Relaxed structures: R3m InSe(0001) on Fd-3m Ge(111)

1 cell of InSe(0001) on 1 of Ge(111), with [2-1-10] along [10-1]; the film is strained by −0.5% and −0.5% in the plane and +0.5% along its normal. The learned potential PET-MAD placed the film on the substrate, for up to three pairs of terminations. DFT then relaxed up to 6 Å on each side of the interface, with the rest of the substrate held and the rest of the film rigid, and the same atoms of each slab alone.

The strained slab of R3m InSe(0001) alone (6 In and 6 Se atoms), relaxed in r2SCAN+rVV10:
12
Lattice="4.0008 0 0 -2.0004 3.4648 0 0 0 35.84" pbc="T T F"
Se 0.016 0.03 6.765
In 2.018 1.184 8.049
In 2.009 1.189 10.84
Se 0.008 0.034 12.119
Se 0.008 2.345 15.242
In 0.008 0.035 16.524
In 0.008 0.034 19.312
Se 0.008 2.344 20.594
Se 2.009 1.19 23.717
In 0.008 2.345 25
In 0.005 2.351 27.789
Se 2.005 1.196 29.075
